Relaxed structures from a DFT study of In on Ga's site at the threading screw (c-type) dislocation in GaN (P63mc)

They can include metastable forms and reference structures, such as a clean host or a free molecule. Learned potentials proposed many of the starting structures, and made any amorphous part.

The defect in the dipole's cell (Ga335InN336, charge -2), relaxed in r2SCAN:
672
Lattice="17.5781 -19.2567 2.5678 20.6375 19.2567 -2.5087 0 0 10.3674" pbc="T T T"
N 15.379 13.302 -1.401
N 16.966 10.535 -1.342
N 23.312 10.564 -1.3
N 24.896 13.331 -1.29
N 20.139 10.552 -1.243
N 18.548 13.312 -1.195
N 21.723 13.324 -1.162
N 20.118 16.084 -0.954
N 23.294 16.094 -0.993
Ga 13.749 8.7 -0.92
Ga 26.516 8.736 -0.877
Ga 15.345 11.455 -0.806
Ga 15.342 5.95 -0.658
Ga 24.916 5.989 -0.663
Ga 16.939 8.704 -0.684
Ga 23.327 8.729 -0.66
Ga 24.924 11.48 -0.728
Ga 20.134 8.718 -0.595
Ga 18.536 11.459 -0.621
Ga 21.731 11.471 -0.596
Ga 16.934 14.209 -0.582
Ga 18.538 5.964 -0.505
Ga 21.728 5.979 -0.504
Ga 20.128 14.213 -0.464
Ga 23.322 14.223 -0.51
N 4.253 3.243 -0.255
Ga 16.95 3.214 -0.323
Ga 20.137 3.226 -0.27
Ga 23.313 3.244 -0.331
Ga 18.517 16.958 -0.251
Ga 21.705 16.965 -0.229
Ga 12.198 0.463 0.024
Ga 15.383 0.467 -0.004
Ga 18.565 0.471 0.01
Ga 21.734 0.484 0.022
Ga 24.874 0.516 0.002
N 32.912 3.26 -0.039
N 7.495 3.232 0.052
N 9.263 0.386 0.233
Ga 2.64 2.288 0.228
Ga 17.007 -2.283 0.327
Ga 5.83 2.287 0.349
Ga 23.381 -2.263 0.387
Ga 34.493 2.266 0.373
N 28.246 -3.169 0.479
Ga 13.826 -2.283 0.485
In 31.229 2.069 0.544
N 9.051 5.953 0.497
N 31.225 5.961 0.488
Ga 26.56 -2.238 0.616
N 29.439 3.266 0.705
N 10.619 8.705 0.691
N 29.655 8.735 0.745
Ga 24.979 -5.016 0.783
N 8.948 -3.145 0.777
N 10.737 3.218 0.8
Ga 32.882 5.02 0.846
N 7.43 -5.923 0.922
Ga 12.244 -5.022 0.911
Ga 10.634 -2.243 0.939
Ga 9.051 2.385 0.864
Ga 7.395 5.032 0.867
N 12.221 5.946 0.968
N 28.045 5.991 0.952
N 13.792 8.697 1.035
Ga 10.651 -7.769 1.146
Ga 26.567 -7.782 1.077
N 31.375 -3.159 1.13
Ga 8.985 7.78 1.146
N 26.476 8.743 1.077
N 15.391 11.44 1.147
Ga 28.151 -4.998 1.18
N 24.896 11.501 1.227
N 5.814 -3.163 1.315
N 15.37 5.921 1.299
N 24.891 5.963 1.291
N 16.963 8.687 1.269
N 23.309 8.725 1.293
N 18.554 11.461 1.331
Ga 29.739 -7.788 1.44
Ga 9.064 -4.983 1.365
N 13.801 3.137 1.438
N 26.448 3.182 1.365
Ga 10.582 5.025 1.386
Ga 29.693 5.045 1.354
N 18.548 5.934 1.449
N 20.136 8.707 1.358
N 21.724 11.481 1.357
N 16.98 14.218 1.37
N 23.309 14.254 1.444
Ga 7.478 -7.768 1.503
N 34.521 -3.169 1.506
Ga 29.737 -2.185 1.524
N 21.723 5.95 1.45
Ga 12.162 7.787 1.533
N 20.14 14.236 1.488
N 16.969 3.166 1.634
N 23.312 3.187 1.625
Ga 28.106 7.819 1.561
Ga 13.756 10.536 1.641
Ga 31.326 -5.029 1.67
N 7.164 -0.372 1.663
N 28.233 0.368 1.727
N 20.144 3.181 1.685
Ga 26.52 10.573 1.723
N 18.554 16.993 1.701
N 21.717 17.002 1.725
Ga 5.877 -5.03 1.786
N 1.026 -0.409 1.848
N 4.166 -0.39 1.803
N 32.864 -0.352 1.849
Ga 26.518 5.063 1.833
Ga 15.345 7.782 1.838
Ga 15.369 13.255 1.83
Ga 7.398 -2.253 1.889
N 36.07 -0.41 1.91
Ga 28.083 2.312 1.876
Ga 13.749 5.027 1.867
Ga 24.926 7.816 1.858
Ga 16.95 10.526 1.888
Ga 23.332 10.562 1.93
Ga 24.929 13.321 1.938
N 29.543 -0.258 2.037
N 12.25 0.285 1.98
N 15.412 0.394 1.952
N 18.586 0.418 1.966
N 21.769 0.426 1.979
N 24.968 0.416 1.966
Ga 18.542 7.791 1.998
Ga 21.735 7.806 2.006
Ga 20.14 10.546 1.988
Ga 18.546 13.283 2.034
Ga 32.901 -2.283 2.134
Ga 12.23 2.218 2.054
Ga 16.946 5.042 2.1
Ga 23.33 5.062 2.095
Ga 21.735 13.303 2.067
N 18.624 -16.021 2.245
Ga 4.25 -2.279 2.186
N 2.623 2.352 2.184
Ga 20.14 5.052 2.168
Ga 23.324 16.058 2.234
N 15.431 -16.028 2.298
N 17.017 -2.337 2.282
N 20.207 -2.326 2.266
N 23.41 -2.323 2.346
Ga 8.807 0.346 2.309
Ga 15.378 2.288 2.32
Ga 24.917 2.317 2.299
N 5.805 2.381 2.298
N 34.441 2.351 2.339
Ga 20.131 16.041 2.274
N 13.838 -2.363 2.436
Ga 18.558 2.3 2.402
Ga 21.74 2.31 2.405
N 17.008 -13.285 2.499
N 20.216 -13.282 2.507
N 18.614 -5.07 2.487
N 21.811 -5.062 2.535
N 18.611 -10.546 2.605
N 17.013 -7.81 2.631
N 20.214 -7.805 2.617
N 15.42 -5.08 2.587
N 26.642 -2.343 2.595
Ga 2.603 0.463 2.585
Ga 5.719 0.475 2.582
N 13.801 -13.277 2.653
N 23.426 -13.287 2.687
N 15.408 -10.546 2.684
N 21.816 -10.544 2.682
N 25.008 -5.051 2.739
Ga 17.003 -0.453 2.704
Ga 20.179 -0.445 2.709
Ga 23.367 -0.432 2.738
Ga 34.482 0.45 2.672
Ga 37.657 0.454 2.66
Ga 17.033 -16.976 2.797
N 13.813 -7.814 2.798
N 23.413 -7.799 2.754
Ga 13.844 -0.461 2.757
Ga 26.572 -0.429 2.757
Ga 31.379 0.568 2.765
N 8.961 2.271 2.819
N 31.193 2.453 2.751
N 7.422 5.062 2.821
N 32.85 5.095 2.806
N 12.2 -10.536 2.914
N 25.015 -10.549 2.913
N 12.233 -5.09 2.863
N 10.68 -2.422 2.899
N 26.601 -7.8 3.033
Ga 18.615 -3.2 2.982
Ga 21.802 -3.189 3.018
Ga 4.204 3.213 2.972
Ga 15.422 -14.226 3.119
Ga 18.611 -14.22 3.056
Ga 21.795 -14.219 3.143
N 10.61 -7.769 3.103
N 28.2 -5.068 3.138
Ga 15.444 -3.211 3.07
Ga 10.719 -0.534 3.109
N 9.031 7.769 3.104
Ga 17.018 -11.47 3.236
Ga 20.203 -11.465 3.238
Ga 17.028 -5.96 3.206
Ga 20.209 -5.951 3.184
Ga 24.999 -3.167 3.191
Ga 32.866 3.219 3.235
Ga 15.432 -8.717 3.344
Ga 18.615 -8.712 3.257
Ga 21.798 -8.706 3.322
Ga 23.39 -5.941 3.311
N 9.011 -4.991 3.326
Ga 7.377 3.18 3.266
N 10.627 4.975 3.347
N 29.622 5.054 3.308
Ga 13.831 -11.465 3.388
Ga 23.385 -11.467 3.399
N 29.785 -7.8 3.396
Ga 13.853 -5.973 3.387
Ga 12.303 -3.239 3.367
Ga 24.974 -8.711 3.536
N 7.433 -7.752 3.461
N 29.924 -2.486 3.465
N 12.204 7.754 3.491
N 28.062 7.809 3.517
Ga 12.239 -8.705 3.574
Ga 26.556 -5.953 3.602
N 31.417 -5.089 3.619
N 13.791 10.527 3.597
Ga 10.65 -11.47 3.687
Ga 10.656 -5.933 3.73
N 5.845 -4.979 3.744
Ga 28.188 -3.238 3.697
Ga 8.98 5.926 3.722
Ga 31.286 5.952 3.711
N 26.486 10.571 3.678
N 7.429 -2.171 3.848
N 27.948 2.262 3.826
N 13.796 4.987 3.825
N 26.456 5.049 3.788
N 15.377 7.764 3.793
N 24.893 7.807 3.812
N 16.967 10.532 3.841
N 15.382 13.295 3.782
Ga 9.064 -8.693 3.908
Ga 28.15 -8.713 3.864
Ga 29.637 3.214 3.902
Ga 10.572 8.699 3.919
N 20.141 10.549 3.94
N 23.313 10.564 3.884
N 24.896 13.331 3.894
Ga 29.749 -5.968 4.024
Ga 9.081 -3.164 3.982
N 12.244 2.177 3.999
Ga 10.567 3.14 3.995
N 23.301 5.042 4.048
N 18.553 7.779 3.951
N 21.724 7.795 3.959
Ga 29.702 8.724 3.972
N 18.553 13.305 3.987
N 21.725 13.322 4.021
Ga 7.479 -5.929 4.149
N 32.997 -2.276 4.077
N 4.256 -2.232 4.142
Ga 29.717 -0.708 4.12
N 16.966 5.012 4.054
N 20.137 5.028 4.121
N 24.863 2.285 4.249
Ga 12.153 5.932 4.195
Ga 28.101 5.982 4.176
N 20.123 16.08 4.229
N 23.295 16.093 4.19
N 15.383 2.247 4.273
Ga 13.749 8.698 4.263
Ga 26.518 8.735 4.307
Ga 31.394 -3.304 4.378
N 18.556 2.265 4.356
N 21.721 2.276 4.358
Ga 15.346 11.45 4.378
Ga 5.897 -3.175 4.541
N 2.648 0.502 4.538
N 5.851 0.536 4.515
Ga 15.342 5.949 4.526
Ga 24.918 5.99 4.521
Ga 16.94 8.701 4.5
Ga 23.328 8.729 4.524
Ga 24.924 11.479 4.456
N 34.504 0.484 4.625
N 37.679 0.492 4.613
Ga 26.496 3.259 4.588
Ga 20.135 8.716 4.589
Ga 18.538 11.455 4.562
Ga 21.732 11.47 4.588
Ga 16.94 14.198 4.6
Ga 34.531 -3.237 4.728
N 13.778 -0.51 4.713
N 16.977 -0.491 4.659
N 20.156 -0.482 4.662
N 23.309 -0.479 4.69
N 26.392 -0.482 4.715
N 31.309 0.361 4.68
Ga 13.742 3.199 4.662
Ga 18.538 5.963 4.679
Ga 21.729 5.979 4.68
Ga 20.13 14.21 4.719
Ga 23.323 14.223 4.674
N 17.011 -16.916 4.754
N 18.6 -3.226 4.937
Ga 7.507 -0.405 4.902
Ga 28.001 0.516 4.92
N 4.251 3.242 4.928
Ga 16.95 3.213 4.861
Ga 20.138 3.226 4.914
Ga 23.317 3.246 4.853
Ga 18.522 16.952 4.931
N 18.607 -14.173 5.01
N 15.395 -3.233 5.026
N 21.804 -3.222 4.975
Ga 4.26 -0.449 5.037
Ga 21.707 16.964 4.954
N 15.409 -14.176 5.075
N 21.803 -14.165 5.096
N 20.213 -5.963 5.138
Ga 1.06 -0.461 5.077
Ga 32.917 -0.525 5.071
Ga 36.091 -0.474 5.136
N 10.465 -0.406 5.09
N 17.009 -11.44 5.19
N 20.21 -11.436 5.191
N 18.612 -8.702 5.21
N 17.008 -5.966 5.16
N 25.014 -3.218 5.151
Ga 12.198 0.463 5.208
Ga 15.383 0.467 5.18
Ga 18.565 0.471 5.194
Ga 21.734 0.484 5.206
Ga 24.875 0.517 5.185
N 7.494 3.232 5.236
N 32.833 3.229 5.198
N 13.808 -11.435 5.343
N 15.407 -8.701 5.297
N 21.816 -8.703 5.276
N 13.798 -5.962 5.343
N 23.419 -5.963 5.268
N 12.168 -3.206 5.33
N 23.411 -11.448 5.353
N 9.263 0.386 5.416
Ga 2.636 2.289 5.411
Ga 15.417 -16.057 5.525
Ga 18.604 -16.049 5.475
N 12.2 -8.698 5.531
N 25.015 -8.717 5.492
Ga 17.007 -2.283 5.511
Ga 20.194 -2.278 5.494
Ga 5.829 2.287 5.533
N 10.607 -11.455 5.645
N 26.616 -5.961 5.561
Ga 23.381 -2.262 5.571
Ga 34.471 2.262 5.558
Ga 17.013 -13.301 5.728
Ga 20.196 -13.295 5.736
N 10.592 -5.933 5.689
Ga 18.611 -5.033 5.717
N 28.241 -3.183 5.657
Ga 13.826 -2.283 5.669
N 9.051 5.952 5.681
N 31.228 5.971 5.669
Ga 18.609 -10.543 5.835
N 28.197 -8.728 5.822
Ga 20.205 -7.786 5.847
Ga 15.427 -5.038 5.817
Ga 21.798 -5.027 5.765
Ga 26.561 -2.237 5.798
Ga 13.835 -13.295 5.878
Ga 23.378 -13.301 5.914
Ga 15.426 -10.544 5.915
Ga 21.794 -10.542 5.911
N 9.02 -8.695 5.864
Ga 17.02 -7.79 5.862
Ga 31.275 2.266 5.855
N 29.587 3.211 5.857
N 10.619 8.703 5.875
N 29.656 8.734 5.929
Ga 13.833 -7.79 6.028
Ga 23.39 -7.785 5.983
N 29.791 -5.957 5.981
Ga 24.979 -5.017 5.967
N 8.948 -3.145 5.961
Ga 9.051 2.385 6.047
N 10.736 3.217 5.984
Ga 32.877 5.032 6.033
Ga 24.978 -10.553 6.141
Ga 12.238 -10.543 6.141
N 7.43 -5.923 6.106
Ga 12.244 -5.021 6.095
Ga 10.634 -2.242 6.123
Ga 7.394 5.032 6.051
N 28.059 5.97 6.13
N 12.221 5.945 6.152
N 13.792 8.696 6.219
Ga 10.651 -7.768 6.33
Ga 26.566 -7.785 6.261
N 31.385 -3.177 6.309
Ga 8.985 7.779 6.33
N 26.482 8.735 6.261
N 15.392 11.435 6.331
Ga 28.147 -5.008 6.363
N 24.898 11.498 6.411
Ga 9.064 -4.983 6.549
N 5.814 -3.163 6.499
N 26.496 3.174 6.543
Ga 29.709 5.024 6.509
N 15.371 5.92 6.483
N 24.901 5.956 6.476
N 16.964 8.685 6.453
N 20.138 8.704 6.542
N 23.312 8.721 6.477
N 18.557 11.456 6.515
N 21.726 11.479 6.541
Ga 29.739 -7.792 6.623
N 13.802 3.137 6.622
Ga 10.582 5.024 6.57
N 18.55 5.933 6.633
N 21.727 5.948 6.634
N 16.986 14.204 6.553
N 23.31 14.252 6.628
Ga 7.478 -7.768 6.687
N 34.534 -3.188 6.683
Ga 29.726 -2.23 6.694
Ga 12.162 7.786 6.717
Ga 28.113 7.806 6.74
N 20.142 14.232 6.672
N 7.165 -0.372 6.847
N 16.971 3.166 6.818
N 23.328 3.184 6.809
Ga 13.755 10.534 6.825
Ga 31.328 -5.04 6.855
N 28.237 0.354 6.896
N 20.15 3.18 6.869
Ga 26.522 10.568 6.906
N 18.555 16.986 6.885
N 21.718 17 6.908
Ga 5.878 -5.03 6.97
N 1.03 -0.411 7.032
N 4.168 -0.39 6.987
N 32.914 -0.411 7.026
Ga 28.142 2.293 7.037
Ga 26.53 5.055 7.018
Ga 15.345 7.781 7.022
Ga 24.93 7.811 7.041
Ga 15.371 13.251 7.014
Ga 7.399 -2.253 7.073
N 36.08 -0.417 7.094
N 15.413 0.394 7.136
N 24.972 0.414 7.148
Ga 13.75 5.026 7.051
Ga 16.951 10.524 7.072
Ga 23.334 10.56 7.114
Ga 24.93 13.319 7.122
N 29.517 -0.313 7.218
N 12.251 0.285 7.164
N 18.587 0.418 7.15
N 21.771 0.426 7.163
Ga 12.23 2.218 7.238
Ga 18.543 7.79 7.182
Ga 21.738 7.804 7.19
Ga 20.142 10.543 7.172
Ga 18.55 13.277 7.219
Ga 32.917 -2.319 7.314
Ga 16.947 5.041 7.283
Ga 23.336 5.06 7.278
Ga 21.736 13.301 7.251
N 18.617 -16.02 7.429
Ga 4.251 -2.279 7.37
N 20.208 -2.325 7.45
N 2.626 2.352 7.367
Ga 20.143 5.051 7.352
Ga 23.325 16.057 7.418
N 15.409 -16.025 7.481
N 17.017 -2.337 7.466
N 23.41 -2.322 7.53
Ga 8.807 0.346 7.492
Ga 15.379 2.288 7.504
Ga 24.94 2.316 7.477
N 34.472 2.335 7.514
N 5.806 2.381 7.482
Ga 20.133 16.039 7.457
N 13.838 -2.363 7.62
Ga 18.561 2.3 7.586
Ga 21.749 2.31 7.588
N 17.006 -13.286 7.683
N 20.214 -13.282 7.691
N 18.614 -5.07 7.671
N 21.811 -5.062 7.719
N 13.798 -13.282 7.834
N 18.61 -10.547 7.789
N 17.013 -7.811 7.815
N 20.213 -7.805 7.801
N 15.42 -5.08 7.77
N 26.642 -2.342 7.777
Ga 2.605 0.462 7.769
Ga 5.72 0.475 7.766
Ga 31.37 0.492 7.792
Ga 37.662 0.452 7.842
N 31.269 2.382 7.84
N 23.425 -13.288 7.871
N 15.407 -10.548 7.868
N 21.816 -10.544 7.866
N 23.412 -7.8 7.938
N 25.007 -5.052 7.922
Ga 13.845 -0.461 7.941
Ga 17.004 -0.453 7.888
Ga 20.181 -0.444 7.892
Ga 23.37 -0.431 7.921
Ga 26.576 -0.427 7.939
Ga 34.491 0.436 7.857
Ga 17.022 -16.973 7.978
N 13.814 -7.814 7.982
N 12.233 -5.09 8.047
N 8.961 2.271 8.002
N 7.423 5.062 8.005
N 32.848 5.092 7.982
N 25.014 -10.551 8.097
N 12.2 -10.535 8.098
N 10.68 -2.422 8.082
Ga 18.609 -14.22 8.24
N 26.599 -7.804 8.216
Ga 18.615 -3.2 8.165
Ga 21.802 -3.188 8.202
Ga 4.206 3.213 8.155
Ga 15.419 -14.226 8.305
Ga 21.794 -14.22 8.327
N 10.61 -7.77 8.287
N 28.193 -5.08 8.321
Ga 15.444 -3.211 8.254
Ga 10.719 -0.535 8.292
N 9.031 7.77 8.287
Ga 17.017 -11.47 8.42
Ga 20.203 -11.465 8.422
Ga 18.614 -8.712 8.441
Ga 17.028 -5.96 8.39
Ga 20.208 -5.951 8.368
Ga 24.999 -3.166 8.373
Ga 7.378 3.18 8.449
Ga 32.904 3.204 8.384
Ga 15.431 -8.718 8.527
Ga 21.797 -8.706 8.506
Ga 23.389 -5.942 8.495
N 9.011 -4.992 8.51
N 10.627 4.976 8.531
N 29.617 5.056 8.473
Ga 13.83 -11.467 8.573
Ga 23.384 -11.468 8.583
N 7.433 -7.753 8.644
N 29.785 -7.804 8.58
Ga 13.853 -5.973 8.57
Ga 12.303 -3.24 8.551
N 29.912 -2.53 8.629
Ga 24.972 -8.713 8.72
N 12.204 7.755 8.675
N 28.061 7.809 8.696
Ga 12.239 -8.705 8.758
Ga 26.551 -5.958 8.787
N 31.417 -5.1 8.804
N 13.791 10.53 8.781
Ga 10.65 -11.466 8.875
Ga 10.656 -5.933 8.914
N 5.845 -4.98 8.928
Ga 28.177 -3.253 8.885
Ga 8.98 5.927 8.905
Ga 31.289 5.943 8.896
N 26.485 10.571 8.861
Ga 28.149 -8.716 9.048
N 7.43 -2.172 9.032
N 27.922 2.234 8.995
N 13.796 4.987 9.009
N 26.457 5.042 8.975
N 15.376 7.765 8.977
N 24.893 7.805 8.996
Ga 9.064 -8.694 9.092
Ga 29.534 3.268 9.128
N 18.552 7.78 9.135
N 21.723 7.796 9.143
Ga 10.572 8.7 9.103
Ga 29.747 -5.973 9.208
Ga 9.081 -3.165 9.166
N 12.244 2.177 9.182
Ga 10.567 3.14 9.178
N 16.965 5.013 9.237
N 23.3 5.041 9.231
Ga 29.702 8.722 9.156
Ga 7.479 -5.929 9.333
N 33.007 -2.322 9.259
N 4.257 -2.233 9.325
Ga 29.688 -0.749 9.251
N 20.136 5.028 9.305
N 24.855 2.28 9.427
Ga 12.153 5.933 9.379
Ga 28.092 5.992 9.368
N 15.383 2.247 9.457
N 18.555 2.265 9.539
N 21.718 2.275 9.54
Ga 31.385 -3.313 9.562
Ga 5.898 -3.176 9.724
N 31.32 0.209 9.702
N 2.649 0.501 9.722
N 5.851 0.535 9.698
N 16.977 -0.491 9.842
N 20.155 -0.483 9.846
N 34.499 0.471 9.813
N 37.68 0.489 9.797
Ga 13.742 3.199 9.845
Ga 26.483 3.251 9.778
N 17.02 -16.918 9.934
Ga 34.54 -3.256 9.915
N 13.777 -0.51 9.897
N 23.309 -0.48 9.874
N 26.391 -0.484 9.901
N 18.6 -3.226 10.12
Ga 7.507 -0.405 10.086
Ga 28.007 0.496 10.119
N 18.608 -14.173 10.194
N 15.395 -3.233 10.21
N 21.804 -3.222 10.158
Ga 32.926 -0.573 10.228
Ga 4.261 -0.449 10.221
N 15.408 -14.179 10.261
N 21.803 -14.165 10.28
N 17.008 -5.966 10.344
N 20.213 -5.963 10.322
N 25.014 -3.219 10.334
Ga 1.061 -0.463 10.26
Ga 36.093 -0.479 10.319
N 10.465 -0.407 10.273
N 17.009 -11.44 10.373
N 20.21 -11.436 10.375
N 18.612 -8.702 10.394
N 13.807 -11.438 10.527
N 23.411 -11.447 10.537
N 15.407 -8.702 10.481
N 21.816 -8.703 10.46
N 13.797 -5.962 10.527
N 23.419 -5.963 10.451
N 12.168 -3.206 10.513
Ga 15.432 -16.061 10.709
Ga 18.609 -16.05 10.658
N 12.2 -8.7 10.714
N 25.015 -8.716 10.676
N 26.618 -5.957 10.746
Ga 20.194 -2.278 10.677
N 10.606 -11.461 10.832
Ga 17.013 -13.302 10.912
Ga 20.196 -13.295 10.92
N 10.592 -5.934 10.873
Ga 18.611 -5.034 10.901
Ga 21.798 -5.028 10.948
Ga 18.608 -10.544 11.019
N 9.02 -8.696 11.048
N 28.198 -8.726 11.006
Ga 17.02 -7.79 11.046
Ga 20.205 -7.786 11.031
Ga 15.427 -5.038 11.001
Ga 13.832 -13.299 11.065
Ga 23.378 -13.301 11.097
Ga 15.425 -10.545 11.098
Ga 21.794 -10.542 11.095
Ga 13.833 -7.791 11.212
Ga 23.39 -7.784 11.167
N 29.791 -5.953 11.165
Ga 24.979 -10.552 11.325
Ga 12.238 -10.545 11.325
